Relaxed structures from a DFT study of a vacancy of O in GeO2 (P3121)

They can include metastable forms and reference structures, such as a clean host or a free molecule. Learned potentials proposed many of the starting structures, and made any amorphous part.

A periodic cell (Ge42O83, charge +2), relaxed in HSE06:
125
Lattice="-2.533 4.3873 -11.3955 12.6649 -4.3873 0 -10.1319 -8.7745 0" pbc="T T T"
Ge -3.78 -6.419 -11.324
Ge -3.689 2.434 -11.299
O -9.395 -4.824 -10.927
O 0.765 -4.798 -10.87
O 3.214 -0.467 -10.913
O -6.837 -0.384 -10.869
O -1.751 -0.418 -10.865
O -4.507 -4.92 -10.814
O 8.406 -0.406 -10.743
O -1.308 -3.105 -10.13
O 1.283 -7.413 -10.046
O -6.347 -2.97 -10.047
O 3.835 -3.034 -10.004
O 1.279 1.378 -10.001
O -3.822 -7.465 -9.936
O -3.69 1.361 -9.926
Ge -10.336 -4.308 -9.555
Ge 2.19 -0.071 -9.59
Ge -0.252 -4.358 -9.529
Ge -5.453 -4.339 -9.478
Ge 4.873 -4.328 -9.475
Ge -2.673 0.033 -9.459
Ge 7.378 0.044 -9.407
O -1.244 -5.672 -8.962
O -6.696 -5.498 -8.998
O 1.19 -1.346 -8.998
O -1.195 3.153 -8.973
O 3.841 -5.622 -8.939
O -3.718 -1.255 -8.944
O 6.395 -1.286 -8.889
O -9.295 -3.895 -8.214
O -4.406 -3.919 -8.154
O -1.533 0.47 -8.187
O 3.082 0.568 -8.201
O 0.727 -3.927 -8.149
O 5.899 -3.915 -8.129
O -1.851 -8.211 -7.999
Ge -7.379 -6.558 -7.85
Ge -0.997 2.037 -7.673
Ge 3.965 -6.751 -7.625
Ge -1.091 -6.712 -7.58
Ge -3.703 -2.406 -7.636
Ge 1.373 -2.409 -7.615
Ge 6.522 -2.396 -7.555
O -9.356 -6.722 -7.168
O 0.545 -7.023 -7.076
O -7.077 -2.657 -7.081
O -2.058 -2.654 -7.12
O 3.026 -2.588 -7.114
O 8.18 -2.617 -7.057
O 0.478 -1.788 -6.253
O 3.079 -6.203 -6.224
O -7.125 -6.099 -6.196
O -1.849 -5.914 -6.212
O 10.812 -1.888 -6.23
O -4.55 -1.779 -6.25
O 5.585 -1.797 -6.208
Ge -1.171 -2.028 -5.761
Ge 1.444 -6.423 -5.71
Ge 6.484 -6.424 -5.717
Ge 9.141 -2.08 -5.711
Ge 3.931 -2.033 -5.724
Ge -8.716 -6.306 -5.475
O 5.856 -4.906 -5.162
O 3.292 -0.513 -5.159
O -1.544 -9.314 -5.111
O 0.872 -4.87 -5.141
O -1.725 -0.515 -5.13
O 3.252 -9.209 -5.009
Ge -2.753 -6.017 -4.77
O -3.963 -4.807 -4.817
O -6.261 -3.18 -4.403
O -1.29 -3.19 -4.445
O 3.806 -3.151 -4.392
O 8.952 -3.153 -4.356
O -8.907 -7.573 -4.339
O -3.458 -7.509 -4.291
O 1.221 -7.471 -4.333
Ge -0.17 -4.363 -3.872
Ge -2.578 -8.936 -3.771
Ge 9.944 -4.452 -3.77
Ge 4.834 -4.438 -3.834
Ge 2.299 -0.087 -3.802
Ge 2.202 -8.746 -3.68
Ge -5.242 -4.372 -3.687
O -1.379 -5.73 -3.442
O -6.288 -5.712 -3.303
O 3.813 -5.737 -3.283
O 1.266 -1.38 -3.272
O 6.432 -1.364 -3.268
O 1.183 -10.059 -3.193
O -3.733 -1.374 -3.242
O -6.865 -8.332 -2.457
O 5.801 -3.973 -2.46
O -1.622 -8.401 -2.4
O 0.615 -3.95 -2.397
O 10.883 -3.946 -2.392
O 3.196 -8.288 -2.336
O -4.396 -3.889 -2.245
Ge -6.259 -6.791 -1.925
Ge -1.183 -6.815 -1.897
Ge 3.902 -6.763 -1.879
Ge 6.423 -2.458 -1.898
Ge 1.302 -2.417 -1.87
Ge 1.287 -11.163 -1.836
Ge -3.698 -2.354 -1.801
O 0.48 -6.826 -1.463
O -4.615 -6.984 -1.385
O 5.532 -7.047 -1.35
O 2.941 -11.359 -1.345
O 2.93 -2.711 -1.338
O 8.031 -2.701 -1.295
O -2.081 -2.612 -1.228
O -7.156 -6.135 -0.59
O -2.115 -6.084 -0.65
O 5.474 -1.778 -0.607
O 0.379 -10.527 -0.489
O 3.015 -6.08 -0.54
O 8.047 -6.031 -0.51
O 0.453 -1.724 -0.528
Ge 3.878 -10.724 -0.025
Ge 6.427 -6.388 -0.007
Ge -3.744 -6.31 -0.036
Ge 1.377 -6.334 -0.026
Ge 3.85 -1.989 -0.05

A periodic cell (Ge42O83), relaxed in HSE06:
125
Lattice="-2.533 4.3873 -11.3955 12.6649 -4.3873 0 -10.1319 -8.7745 0" pbc="T T T"
Ge -1.152 -2.004 -11.377
Ge 3.913 -2.004 -11.388
Ge -3.684 2.386 -11.392
Ge 1.425 2.35 -11.333
O -9.374 -4.882 -10.875
O -4.295 -4.846 -10.865
O -6.945 -0.554 -10.934
O 0.825 -4.878 -10.842
O -1.766 -0.468 -10.845
O 3.318 -0.469 -10.823
O 8.362 -0.471 -10.848
O -6.397 -3.155 -10.109
O -3.773 -7.472 -10.041
O 1.279 -7.513 -10.043
O -1.189 -3.096 -10.021
O 3.81 -3.102 -10.039
O -3.784 1.293 -10.039
O 1.348 1.308 -9.95
Ge -10.347 -4.408 -9.5
Ge -5.322 -4.392 -9.532
Ge -0.157 -4.388 -9.484
Ge 4.824 -4.421 -9.533
Ge -2.755 0.005 -9.489
Ge 7.374 0.002 -9.492
Ge 2.355 -0.016 -9.443
O -6.307 -5.717 -8.984
O -3.781 -1.297 -8.97
O -1.198 -5.672 -8.946
O 3.786 -5.687 -8.949
O 1.307 -1.296 -8.923
O 6.335 -1.278 -8.942
O -1.218 3.064 -8.941
O -9.351 -3.933 -8.152
O -4.36 -3.901 -8.164
O 5.845 -3.935 -8.203
O -1.759 -8.299 -8.145
O 0.833 -3.915 -8.125
O 3.341 0.449 -8.084
O -1.761 0.456 -8.131
Ge -6.205 -6.761 -7.593
Ge -1.141 -6.771 -7.596
Ge 3.899 -6.779 -7.597
Ge -3.718 -2.384 -7.612
Ge 6.423 -2.403 -7.612
Ge -1.146 1.985 -7.574
Ge 1.383 -2.367 -7.549
O -4.569 -6.984 -7.055
O 8.063 -2.651 -7.081
O -7.129 -2.616 -7.061
O -2.091 -2.647 -7.057
O 0.486 -7.025 -7.038
O 3.006 -2.507 -6.952
O 0.474 1.737 -7
O -7.117 -6.103 -6.266
O -4.605 -1.744 -6.255
O 3.009 -6.157 -6.235
O -2.037 -6.138 -6.241
O 0.437 -1.755 -6.226
O 5.565 -1.789 -6.225
O 10.588 -1.772 -6.243
Ge -8.731 -6.375 -5.677
Ge -3.672 -6.366 -5.698
Ge 1.375 -6.383 -5.685
Ge 6.432 -6.38 -5.701
Ge -1.201 -1.996 -5.708
Ge 8.949 -2.019 -5.721
Ge 3.944 -1.92 -5.604
O -1.802 -9.259 -5.19
O 3.295 -9.227 -5.162
O -4.276 -4.831 -5.153
O 0.767 -4.842 -5.159
O 5.818 -4.846 -5.161
O -1.818 -0.464 -5.172
O 3.509 -0.363 -4.956
O -3.767 -7.461 -4.343
O 1.289 -7.463 -4.32
O -8.756 -7.449 -4.313
O -6.305 -3.079 -4.342
O -1.257 -3.07 -4.337
O 3.834 -3.062 -4.29
O 8.845 -3.092 -4.349
Ge -2.754 -8.772 -3.817
Ge 2.313 -8.768 -3.798
Ge -5.283 -4.379 -3.8
Ge 4.85 -4.378 -3.79
Ge 9.871 -4.386 -3.805
Ge -0.202 -4.342 -3.799
Ge -7.573 -8.534 -3.596
O 1.292 -10.069 -3.265
O -6.322 -5.668 -3.291
O 3.824 -5.673 -3.252
O 8.861 -5.684 -3.247
O -1.21 -5.631 -3.221
O 6.333 -1.261 -3.228
O 1.541 -1.065 -3.034
O -1.717 -8.308 -2.499
O 10.869 -3.917 -2.458
O 0.831 -3.805 -2.507
O 3.301 -8.303 -2.438
O -4.289 -3.925 -2.443
O 5.862 -3.92 -2.443
Ge -6.339 -6.935 -2.072
Ge 1.36 -11.165 -1.913
Ge -1.173 -6.768 -1.903
Ge 3.91 -6.767 -1.899
Ge -3.686 -2.391 -1.895
Ge 6.459 -2.384 -1.897
Ge 1.452 -2.327 -1.848
O 2.983 -11.434 -1.358
O -4.708 -7.175 -1.449
O 5.543 -6.997 -1.353
O -2.046 -2.615 -1.36
O 8.094 -2.619 -1.365
O 0.44 -7.013 -1.307
O 3.05 -2.696 -1.268
O -7.15 -6.307 -0.64
O -2.185 -6.197 -0.61
O -4.564 -10.538 -0.531
O 0.483 -10.529 -0.549
O 8.083 -6.167 -0.529
O 3.003 -6.144 -0.549
O 0.491 -1.763 -0.509
Ge -3.826 -6.482 -0.102
Ge -1.147 -10.769 -0.001
Ge 3.902 -10.818 -0.012

A periodic cell (Ge42O83, charge +2), relaxed in DD-r2SCAN (33.9% exact exchange):
125
Lattice="-2.4979 4.3265 -11.2657 12.4895 -4.3265 0 -9.9916 -8.653 0" pbc="T T T"
Ge -3.72 -6.319 -11.204
Ge -3.626 2.409 -11.186
O -9.263 -4.742 -10.815
O 0.749 -4.71 -10.76
O -6.748 -0.354 -10.765
O -1.728 -0.39 -10.758
O 3.171 -0.443 -10.813
O -4.46 -4.842 -10.708
O 8.278 -0.389 -10.654
O -1.294 -3.039 -10.014
O 1.254 -7.295 -9.94
O 3.775 -2.971 -9.893
O -6.269 -2.907 -9.945
O 1.243 1.36 -9.893
O -3.777 -7.354 -9.827
O -3.639 1.36 -9.814
Ge -10.205 -4.242 -9.456
Ge 2.156 -0.072 -9.496
Ge -5.403 -4.277 -9.381
Ge -0.262 -4.294 -9.428
Ge 4.794 -4.263 -9.377
Ge -2.638 0.039 -9.356
Ge 7.265 0.035 -9.319
O -1.238 -5.604 -8.878
O 3.778 -5.554 -8.859
O -6.643 -5.41 -8.905
O 1.181 -1.348 -8.914
O -3.662 -1.246 -8.853
O -1.177 3.096 -8.883
O 6.312 -1.298 -8.81
O -9.176 -3.851 -8.121
O -4.354 -3.877 -8.074
O 0.713 -3.891 -8.057
O -1.501 0.453 -8.095
O 3.036 0.555 -8.118
O 5.814 -3.884 -8.038
O -1.817 -8.123 -7.928
Ge -7.296 -6.469 -7.758
Ge 3.921 -6.663 -7.551
Ge -3.638 -2.391 -7.563
Ge -0.959 2.002 -7.591
Ge -1.068 -6.638 -7.513
Ge 1.373 -2.393 -7.54
Ge 6.454 -2.385 -7.479
O -9.193 -6.615 -7.095
O -2.006 -2.63 -7.055
O 0.558 -6.924 -7.019
O -6.957 -2.616 -7.024
O 3.012 -2.563 -7.047
O 8.098 -2.594 -6.99
O 3.057 -6.112 -6.158
O 10.693 -1.861 -6.157
O -4.461 -1.761 -6.182
O 0.496 -1.762 -6.19
O -6.999 -6.004 -6.125
O -1.806 -5.859 -6.145
O 5.538 -1.776 -6.143
Ge 1.433 -6.32 -5.66
Ge 6.406 -6.322 -5.666
Ge -1.14 -1.993 -5.708
Ge 3.896 -1.995 -5.67
Ge 9.035 -2.043 -5.652
Ge -8.568 -6.191 -5.401
O -1.528 -9.174 -5.072
O 0.856 -4.786 -5.101
O 5.772 -4.823 -5.122
O -1.709 -0.499 -5.093
O 3.24 -0.496 -5.12
O 3.203 -9.057 -4.956
O -3.919 -4.729 -4.781
Ge -2.723 -5.929 -4.729
O -6.188 -3.119 -4.358
O -1.271 -3.132 -4.396
O -8.788 -7.458 -4.295
O 1.187 -7.35 -4.292
O 3.753 -3.092 -4.342
O 8.827 -3.097 -4.306
O -3.428 -7.401 -4.248
Ge 4.756 -4.382 -3.801
Ge -0.171 -4.303 -3.831
Ge 2.253 -0.095 -3.772
Ge -2.56 -8.819 -3.745
Ge 9.795 -4.399 -3.738
Ge -5.191 -4.318 -3.662
Ge 2.147 -8.62 -3.644
O -1.365 -5.655 -3.416
O 3.752 -5.677 -3.265
O -6.224 -5.65 -3.284
O 1.239 -1.384 -3.252
O 1.152 -9.936 -3.176
O -3.686 -1.379 -3.224
O 6.334 -1.369 -3.243
O -1.61 -8.291 -2.388
O -6.778 -8.239 -2.433
O 0.614 -3.917 -2.368
O 5.715 -3.944 -2.433
O 10.731 -3.913 -2.37
O 3.134 -8.185 -2.307
O -4.338 -3.863 -2.233
Ge -6.166 -6.715 -1.915
Ge -1.155 -6.727 -1.891
Ge 3.856 -6.683 -1.867
Ge 1.3 -2.401 -1.856
Ge 6.345 -2.447 -1.882
Ge 1.274 -11.023 -1.826
Ge -3.634 -2.349 -1.795
O 0.492 -6.739 -1.459
O 2.919 -11.195 -1.351
O 5.475 -6.955 -1.353
O -4.532 -6.881 -1.393
O 2.918 -2.67 -1.341
O 7.944 -2.67 -1.298
O -2.027 -2.591 -1.236
O -2.066 -5.994 -0.651
O -7.037 -6.051 -0.587
O 5.425 -1.765 -0.592
O 0.392 -10.379 -0.487
O 2.995 -5.989 -0.538
O 7.96 -5.957 -0.512
O 0.472 -1.702 -0.526
Ge -3.683 -6.201 -0.053
Ge 3.81 -1.951 -0.053
Ge 3.832 -10.557 -0.037
Ge 6.35 -6.287 -0.021
Ge 1.369 -6.229 -0.037

A periodic cell (Ge42O83), relaxed in DD-r2SCAN (33.9% exact exchange):
125
Lattice="-2.4979 4.3265 -11.2657 12.4895 -4.3265 0 -9.9916 -8.653 0" pbc="T T T"
Ge 3.869 -1.964 -11.259
Ge -3.621 2.367 -11.263
Ge -1.127 -1.964 -11.248
Ge 1.42 2.325 -11.2
O -9.25 -4.803 -10.761
O -6.857 -0.53 -10.816
O -4.243 -4.763 -10.75
O 0.807 -4.796 -10.727
O -1.749 -0.446 -10.729
O 3.265 -0.447 -10.707
O 8.241 -0.448 -10.732
O -6.322 -3.098 -9.992
O -3.729 -7.354 -9.923
O 1.254 -7.398 -9.925
O -1.183 -3.04 -9.902
O 3.748 -3.043 -9.917
O -3.74 1.291 -9.917
O 1.32 1.3 -9.826
Ge -10.218 -4.352 -9.395
Ge 4.741 -4.361 -9.424
Ge -5.266 -4.332 -9.426
Ge -0.171 -4.33 -9.377
Ge -2.733 0.004 -9.382
Ge 7.257 0 -9.386
Ge 2.309 -0.02 -9.333
O -6.23 -5.655 -8.891
O -1.192 -5.612 -8.854
O 3.722 -5.627 -8.858
O -3.738 -1.298 -8.878
O 1.281 -1.298 -8.827
O 6.237 -1.277 -8.849
O -1.21 3.002 -8.848
O -9.227 -3.899 -8.056
O -4.311 -3.865 -8.065
O 5.752 -3.898 -8.101
O -1.744 -8.203 -8.045
O 0.811 -3.882 -8.025
O -1.746 0.43 -8.031
O 3.289 0.424 -7.985
Ge -6.109 -6.682 -7.509
Ge -1.117 -6.693 -7.511
Ge 3.853 -6.703 -7.513
Ge -3.66 -2.367 -7.527
Ge 1.373 -2.353 -7.462
Ge 6.34 -2.384 -7.525
Ge -1.122 1.941 -7.488
O -4.484 -6.886 -6.985
O 0.499 -6.929 -6.968
O -7.011 -2.582 -6.99
O -2.044 -2.614 -6.984
O 7.968 -2.616 -7.007
O 2.982 -2.479 -6.877
O 0.487 1.71 -6.928
O -1.988 -6.053 -6.164
O 2.986 -6.073 -6.159
O -6.997 -6.02 -6.188
O -4.522 -1.718 -6.18
O 10.459 -1.746 -6.166
O 5.505 -1.761 -6.148
O 0.449 -1.73 -6.149
Ge 8.831 -1.976 -5.657
Ge -8.601 -6.275 -5.614
Ge -3.612 -6.261 -5.634
Ge 1.365 -6.281 -5.622
Ge 6.351 -6.276 -5.639
Ge -1.178 -1.953 -5.645
Ge 3.896 -1.879 -5.539
O -1.787 -9.113 -5.138
O 3.242 -9.083 -5.113
O 0.75 -4.757 -5.109
O 5.728 -4.76 -5.113
O -4.226 -4.746 -5.104
O -1.805 -0.439 -5.123
O 3.448 -0.338 -4.91
O -8.644 -7.327 -4.254
O -3.727 -7.34 -4.289
O 1.261 -7.346 -4.267
O -6.226 -3.016 -4.286
O -1.249 -3.009 -4.281
O 8.71 -3.032 -4.293
O 3.773 -3.002 -4.231
Ge -2.735 -8.65 -3.774
Ge 2.266 -8.647 -3.758
Ge -5.223 -4.314 -3.757
Ge -0.215 -4.281 -3.758
Ge 9.717 -4.324 -3.763
Ge 4.769 -4.317 -3.747
Ge -7.478 -8.411 -3.55
O -6.246 -5.596 -3.259
O 1.266 -9.947 -3.237
O -1.202 -5.571 -3.197
O 3.763 -5.61 -3.222
O 8.729 -5.621 -3.217
O 6.23 -1.258 -3.198
O 1.522 -1.067 -3.008
O -1.707 -8.209 -2.463
O 0.809 -3.77 -2.47
O 3.248 -8.206 -2.406
O -4.231 -3.888 -2.411
O 5.776 -3.883 -2.411
O 10.711 -3.881 -2.425
Ge -6.246 -6.852 -2.051
Ge 1.352 -11.026 -1.894
Ge -1.15 -6.688 -1.883
Ge 3.867 -6.689 -1.879
Ge -3.623 -2.372 -1.874
Ge 6.381 -2.365 -1.877
Ge 1.446 -2.312 -1.827
O 2.964 -11.28 -1.352
O -4.626 -7.075 -1.444
O -1.994 -2.579 -1.353
O 8.006 -2.581 -1.361
O 0.454 -6.913 -1.303
O 5.488 -6.903 -1.345
O 3.035 -2.662 -1.26
O -7.03 -6.218 -0.627
O -2.139 -6.11 -0.597
O -4.474 -10.397 -0.513
O 0.499 -10.382 -0.537
O 2.984 -6.062 -0.535
O 7.993 -6.082 -0.516
O 0.509 -1.74 -0.494
Ge -3.769 -6.379 -0.105
Ge 3.859 -10.656 -0.013
Ge -1.12 -10.605 -0.003

A periodic cell (Ge42O83, charge +2), relaxed in r2SCAN:
125
Lattice="-2.4937 4.3191 -11.3492 12.4683 -4.3191 0 -9.9746 -8.6383 0" pbc="T T T"
Ge -3.699 -6.286 -11.296
Ge -3.615 2.411 -11.277
O -9.237 -4.699 -10.903
O 0.759 -4.664 -10.854
O -1.731 -0.362 -10.857
O 3.176 -0.412 -10.925
O -6.732 -0.314 -10.86
O -4.427 -4.771 -10.822
O 8.263 -0.35 -10.762
O -1.329 -3.026 -10.054
O 1.217 -7.269 -9.986
O -6.284 -2.88 -9.981
O -3.808 -7.314 -9.888
O 3.733 -2.951 -9.949
O -3.683 1.365 -9.877
O 1.229 1.365 -9.932
Ge 2.16 -0.095 -9.567
Ge -5.382 -4.268 -9.45
Ge -0.266 -4.294 -9.489
Ge -10.198 -4.24 -9.517
Ge 4.773 -4.258 -9.444
Ge -2.659 0.03 -9.429
Ge 7.233 0.035 -9.399
O -1.266 -5.626 -8.969
O 3.729 -5.565 -8.951
O -6.628 -5.441 -9.023
O 1.152 -1.384 -9.006
O -1.218 3.066 -8.972
O -3.71 -1.269 -8.943
O 6.257 -1.318 -8.912
O 3.062 0.5 -8.161
O -9.167 -3.885 -8.146
O -4.333 -3.923 -8.1
O 0.713 -3.934 -8.081
O 5.794 -3.915 -8.068
O -1.522 0.408 -8.126
O -1.837 -8.152 -7.962
Ge -7.275 -6.482 -7.825
Ge 3.914 -6.657 -7.606
Ge -1.072 -6.644 -7.569
Ge -3.628 -2.399 -7.611
Ge 1.378 -2.404 -7.589
Ge -0.975 1.985 -7.642
Ge 6.441 -2.383 -7.54
O 0.575 -6.947 -7.08
O -9.175 -6.638 -7.137
O -6.916 -2.626 -7.095
O -1.966 -2.634 -7.129
O 3.044 -2.582 -7.115
O 8.11 -2.612 -7.069
O 3.078 -6.069 -6.183
O -6.95 -5.984 -6.18
O -1.805 -5.811 -6.204
O 10.692 -1.825 -6.179
O -4.421 -1.748 -6.196
O 0.53 -1.725 -6.215
O 5.562 -1.736 -6.169
Ge 1.43 -6.296 -5.7
Ge 6.395 -6.299 -5.703
Ge -1.133 -1.965 -5.75
Ge 3.897 -1.975 -5.706
Ge 9.01 -2.028 -5.693
Ge -8.536 -6.168 -5.436
O 5.765 -4.765 -5.181
O 0.859 -4.725 -5.168
O -1.709 -0.439 -5.16
O 3.235 -0.445 -5.183
O -1.543 -9.113 -5.138
O 3.216 -8.99 -5.023
O -3.942 -4.685 -4.871
Ge -2.746 -5.914 -4.781
O -6.235 -3.091 -4.361
O -1.296 -3.085 -4.395
O -8.797 -7.415 -4.283
O -3.498 -7.384 -4.285
O 1.154 -7.313 -4.3
O 3.72 -3.053 -4.339
O 8.765 -3.064 -4.31
Ge -0.171 -4.277 -3.858
Ge -2.591 -8.805 -3.782
Ge 4.741 -4.368 -3.824
Ge 9.765 -4.382 -3.768
Ge 2.249 -0.092 -3.794
Ge 2.144 -8.602 -3.677
Ge -5.202 -4.306 -3.693
O -1.377 -5.644 -3.442
O -6.247 -5.66 -3.326
O 3.709 -5.679 -3.31
O -3.718 -1.39 -3.279
O 1.209 -1.397 -3.292
O 6.266 -1.386 -3.294
O 1.133 -9.942 -3.233
O -6.75 -8.271 -2.419
O -1.632 -8.311 -2.39
O 5.714 -3.981 -2.422
O 0.63 -3.948 -2.364
O 10.716 -3.943 -2.367
O 3.138 -8.212 -2.304
O -4.317 -3.899 -2.243
Ge -6.145 -6.714 -1.921
Ge -1.155 -6.728 -1.898
Ge 3.854 -6.678 -1.883
Ge 1.313 -2.401 -1.862
Ge 6.34 -2.45 -1.894
Ge 1.288 -11.01 -1.844
Ge -3.614 -2.354 -1.822
O 0.519 -6.776 -1.483
O 2.957 -11.201 -1.383
O 5.501 -6.969 -1.394
O -4.481 -6.89 -1.422
O 2.956 -2.689 -1.362
O 7.975 -2.667 -1.342
O -1.977 -2.603 -1.29
O -6.981 -6.023 -0.557
O -2.02 -5.96 -0.616
O 5.459 -1.739 -0.565
O 0.438 -10.332 -0.473
O 3.016 -5.965 -0.521
O 7.989 -5.936 -0.501
O 0.512 -1.678 -0.499
Ge 3.836 -10.533 -0.032
Ge 6.352 -6.278 -0.031
Ge -3.667 -6.185 -0.044
Ge 1.366 -6.224 -0.032
Ge 3.819 -1.943 -0.039

A periodic cell (Ge42O83), relaxed in r2SCAN:
125
Lattice="-2.4937 4.3191 -11.3492 12.4683 -4.3191 0 -9.9746 -8.6383 0" pbc="T T T"
Ge 3.868 -1.953 -11.341
Ge -1.122 -1.949 -11.335
Ge 1.422 2.335 -11.289
Ge -3.612 2.367 -11.343
O -9.234 -4.752 -10.867
O -4.228 -4.713 -10.851
O -6.836 -0.479 -10.914
O 0.801 -4.74 -10.831
O -1.751 -0.403 -10.837
O 3.259 -0.405 -10.813
O 8.227 -0.408 -10.837
O 1.214 -7.361 -9.974
O -3.757 -7.322 -9.972
O -6.336 -3.066 -10.034
O -1.227 -3.013 -9.953
O 3.709 -3.016 -9.962
O -3.775 1.306 -9.963
O 1.268 1.31 -9.892
Ge 4.725 -4.351 -9.489
Ge -10.212 -4.341 -9.466
Ge -5.258 -4.321 -9.492
Ge -2.739 0.002 -9.45
Ge 7.235 -0.001 -9.455
Ge -0.189 -4.319 -9.447
Ge 2.29 -0.019 -9.409
O -6.253 -5.658 -8.975
O -3.762 -1.321 -8.965
O -1.233 -5.622 -8.946
O 3.681 -5.638 -8.949
O 1.241 -1.316 -8.919
O 6.189 -1.294 -8.936
O -1.25 2.982 -8.941
O -1.736 -8.233 -8.081
O -9.21 -3.934 -8.093
O -4.289 -3.904 -8.096
O 0.801 -3.915 -8.06
O 5.742 -3.932 -8.127
O -1.74 0.39 -8.069
O 3.275 0.391 -8.025
Ge -6.095 -6.677 -7.563
Ge -1.11 -6.69 -7.568
Ge 3.853 -6.7 -7.57
Ge -3.639 -2.374 -7.577
Ge 6.332 -2.385 -7.575
Ge 1.378 -2.359 -7.521
Ge -1.116 1.934 -7.547
O -4.444 -6.902 -7.06
O -6.962 -2.599 -7.067
O -1.995 -2.63 -7.051
O 7.988 -2.629 -7.077
O 0.534 -6.935 -7.048
O 3.02 -2.511 -6.968
O 0.523 1.692 -7.013
O 0.502 -10.356 -6.189
O -6.95 -5.988 -6.206
O -1.95 -6.023 -6.186
O 3.018 -6.04 -6.182
O -4.475 -1.697 -6.2
O 0.497 -1.701 -6.166
O 5.529 -1.733 -6.164
Ge -8.584 -6.256 -5.657
Ge 1.369 -6.262 -5.666
Ge 6.347 -6.26 -5.681
Ge -3.601 -6.245 -5.677
Ge 8.824 -1.963 -5.695
Ge -1.157 -1.936 -5.682
Ge 3.888 -1.875 -5.586
O -1.776 -9.054 -5.193
O 3.236 -9.026 -5.176
O -4.218 -4.699 -5.166
O 0.754 -4.708 -5.17
O 5.723 -4.713 -5.174
O -1.793 -0.393 -5.184
O 3.419 -0.306 -4.984
O -8.686 -7.305 -4.27
O -3.755 -7.309 -4.296
O 1.221 -7.315 -4.278
O -6.251 -2.994 -4.294
O -1.262 -2.972 -4.277
O 8.665 -3.007 -4.299
O 3.725 -2.987 -4.244
Ge -2.74 -8.635 -3.799
Ge 2.251 -8.633 -3.786
Ge -5.224 -4.31 -3.785
Ge -0.22 -4.278 -3.782
Ge 4.752 -4.313 -3.776
Ge 9.696 -4.317 -3.79
Ge 2.475 0.228 -3.581
O 1.226 -9.951 -3.286
O -6.275 -5.603 -3.305
O -1.243 -5.583 -3.254
O 3.722 -5.624 -3.269
O 8.683 -5.633 -3.266
O 6.18 -1.274 -3.243
O 1.444 -1.1 -3.084
O -1.707 -8.236 -2.449
O 3.238 -8.235 -2.398
O -4.22 -3.925 -2.406
O 5.767 -3.918 -2.405
O 10.7 -3.918 -2.415
O 0.813 -3.828 -2.449
Ge -6.236 -6.85 -2.054
Ge 1.358 -11.017 -1.908
Ge -1.144 -6.682 -1.898
Ge 3.865 -6.689 -1.89
Ge -3.61 -2.379 -1.888
Ge 6.376 -2.37 -1.889
Ge 1.439 -2.323 -1.845
O -4.582 -7.076 -1.472
O 3 -11.28 -1.387
O 5.513 -6.92 -1.377
O -1.956 -2.602 -1.385
O 8.029 -2.597 -1.394
O 0.492 -6.918 -1.347
O 3.07 -2.646 -1.318
O -6.98 -6.173 -0.599
O -2.096 -6.07 -0.572
O -4.427 -10.359 -0.488
O 0.538 -10.346 -0.517
O 8.014 -6.051 -0.498
O 3.015 -6.029 -0.512
O 0.542 -1.723 -0.469
Ge -3.753 -6.353 -0.1
Ge -1.11 -10.579 -0.002
Ge 3.857 -10.622 -0.01
